Relaxed structures from a DFT study of these cases:
- an O vacancy with added N near the interface of amorphous Al2O3 on amorphous In3GaZn2O8
- an O vacancy near the interface of amorphous Al2O3 on amorphous In3GaZn2O8

They can include metastable forms and reference structures, such as a clean host or a free molecule. Learned potentials proposed many of the starting structures, and made any amorphous part.

A periodic cell (Al52Ga10In30NO157Zn20, charge +2, net moment 1 μB), relaxed in r2SCAN:
270
Lattice="11 0 0 0 11 0 0 0 26.1985" pbc="T T T"
O 0.323 10.081 0.216
O 7.533 9.486 0.256
In 8.236 3.523 0.392
In 2.544 3.774 0.616
O 5.543 7.164 0.596
Zn 6.892 0.237 0.802
Zn 3.584 0.359 0.772
O 9.232 5.195 0.975
Ga 5.726 5.28 1.014
O 5.975 3.209 1.146
In 3.479 7.484 1.093
In 9.39 9.131 1.084
O 1.329 7.752 1.163
O 3.855 5.229 1.407
In 0.087 6.061 1.398
Zn 0.027 2.506 1.605
O 9.169 2.263 1.736
O 3.261 9.7 1.744
O 3.292 2.067 1.916
Zn 1.327 9.718 1.958
O 1.03 4.047 2.257
O 5.815 0.16 2.434
O 9.432 7.52 2.423
O 0.828 0.851 2.519
O 8.845 10.535 2.6
O 6.524 5.626 2.728
Zn 8.46 5.75 2.665
In 5.328 2.164 2.787
O 3.948 7.291 3.154
Ga 2.302 1.561 3.437
Zn 4.112 5.213 3.386
Ga 10.33 0.164 3.47
Zn 8.869 2.759 3.558
O 0.554 6.577 3.634
O 0.236 9.5 3.645
In 4.268 9.479 3.579
O 7.157 1.992 3.959
O 9.438 4.546 3.987
Ga 10.184 7.797 4.138
O 6.168 8.947 4.103
In 7.245 10.727 4.117
O 3.406 0.339 4.303
O 4.671 3.53 4.252
In 0.637 4.505 4.308
Zn 2.307 7.164 4.259
In 6.421 6.929 4.482
O 10.027 1.506 4.654
O 1.744 2.62 4.842
O 2.653 5.329 4.775
O 8.529 7.197 5.031
O 2.967 8.697 5.262
Zn 1.224 9.535 5.361
In 6.299 2.893 5.626
O 6.851 5.001 5.606
O 8.681 10.222 5.702
O 6.153 0.463 5.893
O 10.832 8.197 5.935
In 8.94 5.112 6
Zn 4.144 0.476 6.07
In 3.2 3.874 6.057
O 5.275 7.036 6.235
O 0.059 4.924 6.303
In 9.12 1.083 6.519
Zn 1.127 1.654 6.466
O 4.534 2.329 6.699
O 8.117 3.005 6.756
O 1.295 10.723 6.841
In 8.821 8.475 6.904
Zn 0.369 6.651 7.072
Zn 5.92 5.538 7.234
In 3.864 8.151 7.171
O 10.625 1.831 7.627
O 2.044 3.015 7.613
O 9.312 6.514 7.641
O 4.198 10.197 7.678
In 6.341 10.771 7.846
O 4.19 4.766 7.901
O 1.777 7.847 7.96
O 7.181 8.915 8.201
Ga 0.867 9.571 8.182
O 8.101 0.791 8.414
In 3.875 2.692 8.662
O 10.111 9.236 8.741
In 7.883 2.934 8.857
O 6.809 4.859 8.904
In 0.37 3.081 9.035
O 4.676 7.634 9.141
Zn 8.635 5.706 9.232
O 5.334 1.057 9.322
O 9.522 4.01 9.681
In 3.72 10.677 9.746
In 4.739 5.547 9.8
O 1.718 9.823 9.848
O 2.649 1.475 9.877
Zn 2.134 7.755 9.956
In 6.481 8.253 10.116
In 8.839 0.098 10.292
Ga 10.028 8.208 10.33
O 1.67 3.98 10.362
O 8.422 7.244 10.432
O 10.457 1.451 10.477
O 4.495 3.481 10.582
O 0.38 7.044 10.63
Zn 1.095 0.533 10.771
O 7.733 2.026 10.816
Zn 5.818 2.056 11.014
O 3.026 6.417 10.996
O 7.156 10.056 10.999
Ga 2.81 2.946 11.427
O 5.955 6.433 11.456
O 10.03 9.651 11.538
N 3.824 9.647 11.733
In 9.33 2.928 11.801
In 1.195 5.472 11.791
O 4.941 8.966 11.982
Zn 7.894 6.286 12.097
O 2.012 1.487 12.29
O 10.912 3.954 12.489
O 8.065 4.503 12.642
Zn 6.208 10.53 12.599
O 5.351 1.262 12.704
In 4.277 6.26 12.668
O 3.091 4.371 12.784
O 8.493 7.785 13.28
Ga 9.954 9.042 13.277
O 10.023 1.42 13.38
In 2.57 9.407 13.557
Ga 0.855 1.435 13.679
O 0.64 8.376 13.718
O 0.886 5.682 13.997
O 3.498 7.517 14.004
Ga 5.866 2.135 14.196
O 5.648 3.986 14.199
Al 0 4.196 14.213
Al 7.588 4.207 14.3
O 7.666 2.419 14.52
O 6.382 10.283 14.548
O 1.399 10.904 14.511
Zn 3.684 4.137 14.56
In 7.222 8.4 14.737
O 1.04 2.893 14.787
Al 0.745 7.104 14.945
O 9.405 9.89 14.851
O 9.473 4.438 15.085
In 9.132 1.071 15.246
O 7.327 5.709 15.352
O 3.097 9.339 15.659
O 10.161 7.236 15.796
O 5.227 1.511 15.868
O 4.036 5.739 15.918
Al 3.642 7.602 15.873
O 5.646 7.627 15.931
Al 9.007 5.901 16.019
O 1.91 6.878 16.213
Al 1.863 10.48 16.225
Al 6.124 10.982 16.181
O 3.054 3.49 16.321
Al 9.787 8.943 16.346
Al 5.765 5.791 16.387
Al 1.23 2.606 16.588
O 7.776 0.364 16.741
O 10.404 2.036 16.698
Al 2.361 5.195 16.727
O 8.1 8.447 16.704
O 2.082 1.096 16.851
O 0.326 9.68 16.909
Al 4.576 2.784 16.99
O 0.663 4.321 17.014
O 5.763 4.112 17.186
O 5.503 9.8 17.335
Al 9.763 3.535 17.416
Al 6.524 8.226 17.531
O 8.885 5.118 17.578
O 8.036 2.832 17.829
O 3.873 7.732 17.855
O 6.599 6.36 17.965
Al 7.255 4.403 18.143
O 2.612 10.216 18.186
Al 7.879 1.166 18.333
Al 4.115 9.388 18.353
O 4.207 1.968 18.464
O 2.553 5.294 18.466
Al 2.528 1.076 18.717
O 1.425 2.563 18.724
Al 0.855 9.598 18.66
Al 2.728 6.956 18.969
Al 1.11 4.365 19.111
O 6.447 0.559 19.172
O 10.202 3.471 19.189
O 1.332 7.979 19.154
O 10.156 9.084 19.243
O 9.323 0.839 19.319
O 6.793 8.517 19.264
O 0.028 5.742 19.441
O 0.814 0.208 19.514
Al 10.875 1.824 19.51
Al 7.195 6.784 19.711
O 7.486 4.725 19.881
Al 10.658 7.43 19.906
Al 5.056 1.514 19.995
Al 9.423 5.034 19.96
O 8.911 6.805 20.018
O 4.519 9.355 20.14
Al 6.358 9.975 20.322
Al 9.456 10.325 20.254
O 3.323 0.86 20.413
O 3.428 6.779 20.566
O 1.831 4.296 20.889
O 5.914 6.381 20.881
O 5.89 2.823 20.963
O 7.957 10.205 21.076
O 0.436 1.901 21.236
Al 6.1 4.626 21.334
Al 4.818 7.755 21.326
Al 0.946 0.19 21.449
O 5.544 0.354 21.403
O 2.04 9.806 21.525
Al 3.761 10.449 21.505
O 9.81 4.645 21.642
Al 2.923 5.491 21.65
O 0.126 7.43 21.62
O 10.4 10.407 21.716
O 6.159 8.786 21.973
Al 1.346 3.089 22.087
O 4.34 4.565 22.205
Al 6.483 1.67 22.308
Al 1.67 8.157 22.392
Al 0.087 5.764 22.539
O 3.604 8.311 22.578
O 8.146 2.272 22.678
Al 7.542 9.575 22.676
O 7.158 4.843 22.825
O 1.871 6.309 22.8
O 2.734 2.406 23
Al 8.775 4.051 22.955
O 0.619 4.05 23.322
O 3.941 10.911 23.307
O 0.983 0.416 23.415
Al 10.441 10.021 23.427
Al 4.112 3.389 23.511
O 8.969 8.912 23.486
O 7.006 0.087 23.575
O 5.558 2.376 23.686
O 9.835 5.896 23.81
Al 2.61 0.858 23.883
O 0.717 8.808 23.862
O 4.983 6.457 24.03
Al 6.525 5.77 24.219
Al 4.112 7.918 24.208
Al 8.506 1.494 24.265
Al 9.232 7.387 24.435
Al 5.379 10.808 24.352
O 9.81 0.333 24.574
O 9.301 3.358 24.588
O 7.527 7.119 24.838
O 5.356 9.104 24.817
Al 0.022 3.896 24.951
O 3.981 3.395 25.292
O 2.786 8.054 25.344
Al 0.488 0.633 25.385
O 2.304 0.641 25.563
Al 5.657 2.591 25.587
O 6.554 4.606 25.557
Al 0.99 8.42 25.625
O 7.428 1.787 25.659
O 5.152 0.769 25.834
O 10.237 7.776 25.828
Al 6.523 8.218 25.82
O 0.419 2.37 25.855
O 0.996 4.988 25.947

A periodic cell (Al52Ga10In30NO157Zn20, charge +2, net moment 1 μB), relaxed in r2SCAN:
270
Lattice="11 0 0 0 11 0 0 0 26.1985" pbc="T T T"
O 0.341 10.113 0.203
O 7.536 9.463 0.255
In 8.254 3.503 0.355
In 2.537 3.791 0.583
O 5.563 7.135 0.587
Zn 6.883 0.217 0.785
Zn 3.563 0.38 0.763
O 9.243 5.178 0.965
Ga 5.734 5.257 1.031
O 5.976 3.207 1.148
In 3.5 7.474 1.088
In 9.404 9.152 1.083
O 1.355 7.776 1.169
O 3.858 5.229 1.41
In 0.092 6.087 1.392
Zn 0.046 2.524 1.552
O 9.195 2.244 1.694
O 3.289 9.708 1.719
O 3.307 2.098 1.879
Zn 1.355 9.741 1.938
O 1.057 4.029 2.257
O 5.843 0.126 2.436
O 9.448 7.512 2.404
O 0.862 0.864 2.494
O 8.863 10.548 2.58
Zn 8.458 5.747 2.654
In 5.323 2.142 2.779
O 6.526 5.637 2.759
O 3.999 7.298 3.148
Ga 10.359 0.181 3.43
Ga 2.32 1.614 3.402
Zn 4.146 5.215 3.393
Zn 8.909 2.781 3.501
In 4.317 9.513 3.535
O 0.596 6.567 3.602
O 0.242 9.507 3.611
O 7.187 2.042 3.869
O 9.462 4.558 3.978
Ga 10.216 7.781 4.1
In 7.293 10.743 4.088
O 3.508 0.429 4.212
O 4.694 3.535 4.241
Zn 2.346 7.172 4.227
O 6.17 8.974 4.231
In 0.681 4.499 4.29
In 6.436 6.938 4.545
O 10.05 1.522 4.607
O 1.794 2.633 4.846
O 2.698 5.351 4.82
O 8.566 7.188 5.015
O 2.975 8.752 5.175
Zn 1.226 9.553 5.322
In 6.372 2.941 5.561
O 6.875 5.041 5.681
O 8.733 10.215 5.676
O 6.277 0.597 5.817
O 10.89 8.159 5.885
Zn 4.245 0.638 5.95
In 8.99 5.085 6.001
In 3.23 3.896 6.111
O 0.12 4.894 6.277
O 5.267 7.002 6.321
In 9.191 1.076 6.481
Zn 1.182 1.644 6.452
O 4.642 2.436 6.716
O 8.154 2.997 6.745
In 8.937 8.446 6.849
O 1.219 10.71 6.822
Zn 0.454 6.612 7.011
In 3.907 8.281 7.073
Zn 5.897 5.483 7.319
O 4.268 10.338 7.418
O 10.65 1.958 7.536
O 2.14 2.92 7.638
O 9.379 6.477 7.622
In 6.436 10.784 7.704
O 1.858 7.807 7.851
O 7.239 8.888 8.026
O 4.238 4.774 8.122
Ga 0.949 9.524 8.169
O 8.218 0.706 8.39
In 3.935 2.596 8.706
In 7.948 2.851 8.834
O 10.218 9.152 8.755
O 6.885 4.82 8.99
In 0.427 2.989 9.082
O 5.48 0.99 9.233
Zn 8.76 5.642 9.225
O 4.568 8.317 9.24
In 3.939 10.463 9.589
O 9.566 3.931 9.679
Zn 2.327 7.61 9.782
O 1.879 9.72 9.784
In 6.691 8.261 9.905
O 2.867 1.285 9.974
In 4.943 5.245 10.075
In 8.927 0.031 10.304
O 1.797 3.844 10.333
Ga 10.246 8.129 10.348
O 10.575 1.349 10.422
O 8.612 7.21 10.396
O 0.624 6.985 10.649
Zn 1.225 0.377 10.736
O 4.592 3.283 10.665
O 7.819 1.922 10.789
Zn 5.908 1.867 10.988
O 3.273 6.359 10.953
O 7.206 9.96 11.043
O 6.089 6.684 11.29
Ga 2.845 2.74 11.48
O 10.114 9.589 11.542
N 4.393 9.646 11.67
In 9.335 2.92 11.778
In 1.432 5.355 11.807
Zn 8 6.31 12.059
In 4.435 7.51 12.226
O 3.31 10.222 12.196
O 1.865 1.38 12.302
O 10.868 4.036 12.414
O 7.977 4.503 12.544
Zn 6.164 10.513 12.578
O 5.403 1.268 12.729
O 2.915 4.109 12.761
O 9.916 1.377 13.328
O 8.452 7.792 13.278
Ga 9.879 9.049 13.289
Ga 0.736 1.414 13.679
O 0.525 8.333 13.788
In 2.313 9.434 13.83
O 0.945 5.654 14.034
O 3.479 7.635 13.979
Al 10.965 4.226 14.138
Ga 5.842 2.182 14.215
O 5.666 4.015 14.216
Al 7.559 4.251 14.241
Zn 3.771 4.475 14.354
O 7.649 2.466 14.537
O 6.303 10.219 14.533
O 1.192 10.95 14.694
O 0.884 2.877 14.767
In 7.222 8.376 14.787
O 9.422 4.525 14.941
O 9.34 9.879 14.873
Al 0.666 7.045 14.99
In 9.077 1.092 15.248
O 7.292 5.768 15.324
O 3.006 9.372 15.804
O 5.172 1.509 15.854
O 4.008 5.775 15.885
O 10.104 7.227 15.85
Al 3.617 7.632 15.907
Al 8.967 5.873 16.003
O 5.6 7.649 15.956
O 1.886 6.889 16.215
Al 6.057 10.973 16.159
O 2.983 3.519 16.264
Al 5.742 5.798 16.371
Al 9.738 8.948 16.383
Al 1.769 10.526 16.381
Al 1.179 2.64 16.529
O 7.708 0.362 16.727
O 10.341 2.037 16.712
Al 2.338 5.182 16.7
O 8.053 8.476 16.753
O 2.03 1.156 16.925
Al 4.487 2.805 16.945
O 0.243 9.691 17.007
O 0.611 4.308 17.066
O 5.709 4.12 17.167
O 5.444 9.817 17.349
Al 9.699 3.485 17.501
O 8.823 5.061 17.534
Al 6.466 8.237 17.554
O 7.966 2.8 17.871
O 3.837 7.748 17.873
O 6.566 6.359 17.965
Al 7.196 4.38 18.142
O 2.539 10.246 18.244
Al 7.826 1.129 18.339
O 2.526 5.301 18.449
Al 4.054 9.413 18.368
O 4.171 2 18.457
Al 2.489 1.131 18.763
O 1.367 2.572 18.841
Al 0.797 9.594 18.752
Al 2.697 6.953 18.975
Al 1.095 4.371 19.112
O 6.401 0.53 19.191
O 1.296 7.964 19.189
O 9.272 0.824 19.339
O 10.11 3.452 19.258
O 6.751 8.509 19.284
O 10.119 9.063 19.329
O 10.985 5.718 19.473
O 0.744 0.205 19.594
Al 10.824 1.825 19.582
Al 7.163 6.773 19.708
O 7.446 4.716 19.883
Al 10.621 7.406 19.947
Al 5.021 1.508 19.981
Al 9.383 5.019 20.019
O 8.873 6.786 20.04
O 4.479 9.356 20.151
Al 6.323 9.965 20.344
Al 9.426 10.331 20.3
O 3.307 0.864 20.424
O 3.414 6.774 20.563
O 1.818 4.311 20.898
O 5.89 6.374 20.887
O 5.861 2.811 20.954
O 7.921 10.196 21.104
O 0.377 1.907 21.309
Al 6.065 4.619 21.324
Al 4.797 7.753 21.321
O 5.507 0.34 21.422
Al 0.894 0.195 21.513
O 2.001 9.814 21.549
Al 3.727 10.442 21.523
O 9.755 4.668 21.717
Al 2.917 5.494 21.656
O 0.101 7.404 21.658
O 10.351 10.411 21.777
O 6.135 8.773 21.983
Al 1.352 3.091 22.092
O 4.329 4.557 22.201
Al 6.433 1.653 22.284
Al 1.656 8.155 22.41
O 8.115 2.185 22.644
Al 0.111 5.751 22.582
O 3.594 8.326 22.574
Al 7.528 9.533 22.693
O 7.133 4.796 22.815
O 1.892 6.326 22.814
Al 8.697 3.911 22.906
O 2.742 2.389 22.981
O 0.66 4.067 23.321
O 3.919 10.897 23.336
O 0.97 0.416 23.454
Al 4.108 3.378 23.503
O 8.956 8.867 23.51
Al 10.414 9.99 23.474
O 7.007 0.051 23.607
O 5.552 2.359 23.681
Al 2.602 0.87 23.902
O 0.711 8.8 23.879
O 10.019 5.89 23.98
O 4.997 6.457 24.009
Al 8.428 1.389 24.246
Al 6.524 5.74 24.213
Al 4.117 7.912 24.197
Al 5.365 10.789 24.366
O 9.255 3.369 24.541
Al 9.266 7.358 24.483
O 9.779 0.308 24.593
O 7.552 7.07 24.839
O 5.372 9.082 24.814
Al 10.947 4.043 24.915
O 3.983 3.402 25.277
O 2.802 8.062 25.342
Al 0.462 0.693 25.371
O 6.545 4.576 25.547
O 2.282 0.726 25.584
Al 5.653 2.599 25.589
Al 1.009 8.439 25.639
O 7.411 1.768 25.658
O 5.143 0.764 25.837
O 0.369 2.446 25.801
Al 6.542 8.187 25.809
O 10.249 7.805 25.869
O 1.008 5.032 25.958

A periodic cell (Al52Ga10In30NO157Zn20, charge +1, net moment 2 μB), relaxed in r2SCAN:
270
Lattice="11 0 0 0 11 0 0 0 26.1985" pbc="T T T"
O 7.532 9.476 0.242
O 0.351 10.118 0.197
In 8.253 3.523 0.366
In 2.541 3.79 0.601
O 5.556 7.145 0.602
Zn 6.92 0.236 0.823
Zn 3.577 0.399 0.783
O 9.247 5.197 0.97
Ga 5.726 5.26 1.046
In 3.49 7.484 1.111
In 9.401 9.164 1.069
O 5.972 3.21 1.153
O 1.346 7.782 1.172
O 3.849 5.241 1.424
In 0.099 6.088 1.399
Zn 0.041 2.521 1.577
O 9.183 2.283 1.725
O 3.278 9.72 1.724
O 3.293 2.105 1.905
Zn 1.344 9.751 1.949
O 1.045 4.044 2.262
O 5.825 0.168 2.436
O 9.422 7.534 2.394
O 0.859 0.869 2.511
O 8.825 10.595 2.518
Zn 8.46 5.763 2.665
In 5.319 2.183 2.813
O 6.532 5.642 2.751
O 3.938 7.312 3.182
Ga 10.319 0.178 3.41
Ga 2.316 1.616 3.441
Zn 4.081 5.222 3.421
Zn 8.863 2.788 3.537
O 0.569 6.586 3.61
O 0.211 9.513 3.602
In 4.261 9.526 3.564
O 7.16 2.036 3.95
O 9.44 4.562 3.998
Ga 10.176 7.791 4.09
In 7.238 10.749 4.093
O 4.695 3.578 4.239
O 6.128 8.979 4.204
O 3.512 0.442 4.259
In 0.642 4.513 4.292
Zn 2.314 7.197 4.314
In 6.375 6.93 4.512
O 10.078 1.538 4.592
O 2.63 5.35 4.832
O 1.763 2.645 4.879
O 8.508 7.149 4.988
O 2.884 8.843 5.221
Zn 1.112 9.589 5.371
O 8.794 10.159 5.494
In 6.305 2.911 5.662
O 6.824 5.019 5.755
O 6.296 0.568 5.926
O 10.82 8.155 5.878
Zn 4.252 0.572 6.025
In 8.949 5.066 6.024
O 5.015 6.979 6.14
In 3.137 3.947 6.193
O 0.111 4.892 6.301
In 9.198 0.975 6.397
Zn 1.125 1.69 6.464
O 4.471 2.416 6.632
O 8.213 2.968 6.727
In 8.842 8.434 6.788
O 0.863 10.785 6.857
Zn 0.387 6.633 7.035
In 3.888 8.371 7.098
Zn 5.743 5.616 7.265
O 10.529 2.238 7.431
O 9.363 6.479 7.624
O 4.26 10.409 7.643
O 2.073 2.821 7.75
O 1.781 7.862 7.839
O 7.09 8.838 7.836
In 6.412 10.854 7.902
O 4.167 4.736 8.101
Ga 0.872 9.549 8.23
O 8.423 0.5 8.316
In 4.013 2.614 8.724
O 6.049 1.905 8.813
In 8.026 2.571 8.815
O 10.152 9.137 8.836
O 6.677 5.732 8.973
In 0.421 3.058 9.176
Zn 8.713 5.6 9.207
O 4.462 8.12 9.234
In 6.676 7.858 9.622
O 9.436 3.871 9.698
Zn 2.278 7.488 9.729
O 1.814 9.717 9.821
In 3.939 10.123 9.938
O 3.341 1.151 10.082
In 4.875 5.305 10.11
O 10.79 1.251 10.179
O 6.096 10.655 10.156
In 9.139 10.887 10.223
O 1.935 3.701 10.407
O 8.635 7.138 10.437
Ga 10.249 8.03 10.38
O 0.6 6.844 10.589
Zn 1.475 0.503 10.65
O 4.727 3.334 10.722
O 7.137 9.75 10.713
Zn 6.008 1.733 10.91
O 7.991 1.655 10.863
O 3.221 6.329 10.985
O 6.047 6.716 11.431
Ga 3.124 2.726 11.633
O 10.079 9.508 11.563
In 1.473 5.266 11.823
In 9.221 2.914 11.9
Zn 7.918 6.372 12.109
N 3.867 9.6 12.105
In 4.383 7.584 12.226
O 2.057 1.312 12.325
O 10.91 3.885 12.4
O 7.999 4.542 12.576
O 5.226 1.498 12.723
O 2.962 4.102 12.873
Zn 5.151 10.632 13.055
O 9.978 1.367 13.318
O 8.464 7.813 13.334
Ga 9.906 9.041 13.327
Ga 0.81 1.453 13.632
In 2.35 9.525 13.553
O 0.592 8.368 13.761
O 0.849 5.684 13.934
O 3.587 7.124 14.031
Al 10.98 4.202 14.125
Zn 3.947 5.06 14.14
Ga 5.8 2.339 14.224
O 5.713 4.171 14.276
Al 7.596 4.309 14.28
O 7.648 2.495 14.468
O 6.232 10.312 14.611
O 1.248 10.943 14.593
O 0.912 2.875 14.779
In 7.189 8.475 14.764
Al 0.721 7.06 14.945
O 9.353 9.914 14.877
O 9.452 4.51 14.967
In 9.092 1.124 15.23
O 7.358 5.786 15.386
O 2.997 9.271 15.584
O 10.152 7.246 15.824
O 5.184 1.586 15.852
Al 3.632 7.559 15.878
Al 9.028 5.89 16.024
O 5.628 7.651 15.959
O 4.059 5.724 16.082
Al 6.055 0.057 16.227
O 1.899 6.807 16.189
Al 1.813 10.461 16.261
O 2.937 3.472 16.41
Al 5.801 5.789 16.413
Al 9.759 8.952 16.361
Al 1.23 2.618 16.549
O 7.724 0.407 16.731
O 10.361 2.018 16.713
Al 2.384 5.14 16.739
O 8.072 8.509 16.734
O 2.029 1.08 16.88
Al 4.493 2.85 16.969
O 0.289 9.663 16.952
O 0.58 4.284 17.094
O 5.771 4.105 17.219
O 5.453 9.837 17.364
Al 9.786 3.511 17.489
Al 6.499 8.251 17.542
O 8.88 5.083 17.567
O 8.044 2.815 17.886
O 3.832 7.751 17.865
O 6.608 6.379 17.987
Al 7.26 4.375 18.16
O 2.579 10.201 18.181
Al 7.879 1.15 18.346
O 4.205 1.954 18.441
Al 4.086 9.391 18.387
O 2.508 5.296 18.488
Al 2.517 1.087 18.711
Al 0.826 9.585 18.694
O 1.403 2.54 18.802
Al 2.706 6.95 18.974
Al 1.081 4.35 19.114
O 6.451 0.543 19.198
O 1.311 7.968 19.187
O 9.316 0.817 19.344
O 10.175 3.453 19.271
O 6.778 8.528 19.279
O 10.136 9.064 19.289
O 0 5.726 19.489
O 0.793 0.179 19.565
Al 10.87 1.806 19.557
Al 7.186 6.792 19.713
O 7.481 4.713 19.901
Al 10.642 7.415 19.944
Al 5.045 1.503 19.972
Al 9.405 5.026 20.02
O 8.892 6.799 20.06
O 4.507 9.347 20.164
Al 6.354 9.971 20.344
Al 9.451 10.315 20.289
O 3.328 0.84 20.401
O 3.428 6.776 20.565
O 1.822 4.291 20.902
O 5.91 6.379 20.887
O 5.871 2.813 20.954
O 7.951 10.197 21.11
O 0.418 1.883 21.288
Al 6.085 4.622 21.324
Al 4.812 7.751 21.332
O 5.529 0.343 21.418
Al 0.933 0.174 21.483
Al 3.756 10.446 21.521
Al 2.923 5.483 21.642
O 2.04 9.803 21.556
O 9.77 4.664 21.717
O 0.122 7.411 21.657
O 10.391 10.39 21.756
O 6.157 8.774 21.988
Al 1.36 3.076 22.096
O 4.341 4.56 22.199
Al 6.443 1.661 22.291
Al 1.677 8.146 22.412
Al 0.118 5.748 22.579
O 3.61 8.304 22.59
O 8.125 2.194 22.653
Al 7.545 9.542 22.699
O 7.145 4.802 22.823
O 1.9 6.308 22.809
Al 8.712 3.924 22.914
O 2.757 2.389 22.986
O 0.657 4.048 23.326
O 3.942 10.899 23.333
O 0.988 0.409 23.45
Al 4.118 3.389 23.51
O 8.976 8.879 23.508
Al 10.443 9.998 23.462
O 7.015 0.057 23.611
O 5.563 2.372 23.686
Al 2.619 0.865 23.901
O 0.73 8.799 23.878
O 10.011 5.899 23.962
O 5.004 6.443 24.029
Al 6.538 5.743 24.224
Al 4.123 7.898 24.215
Al 8.44 1.4 24.255
Al 5.378 10.785 24.38
Al 9.271 7.368 24.477
O 9.794 0.316 24.58
O 9.262 3.373 24.551
O 7.556 7.083 24.841
O 5.371 9.078 24.819
Al 10.962 4.018 24.927
O 3.99 3.408 25.286
Al 0.479 0.69 25.372
O 2.804 8.053 25.353
O 2.299 0.731 25.583
Al 5.657 2.594 25.599
O 6.556 4.586 25.561
Al 1.013 8.442 25.641
O 7.424 1.774 25.669
O 5.15 0.769 25.84
O 0.366 2.433 25.82
Al 6.539 8.19 25.821
O 10.253 7.813 25.862
O 1.012 5.024 25.958
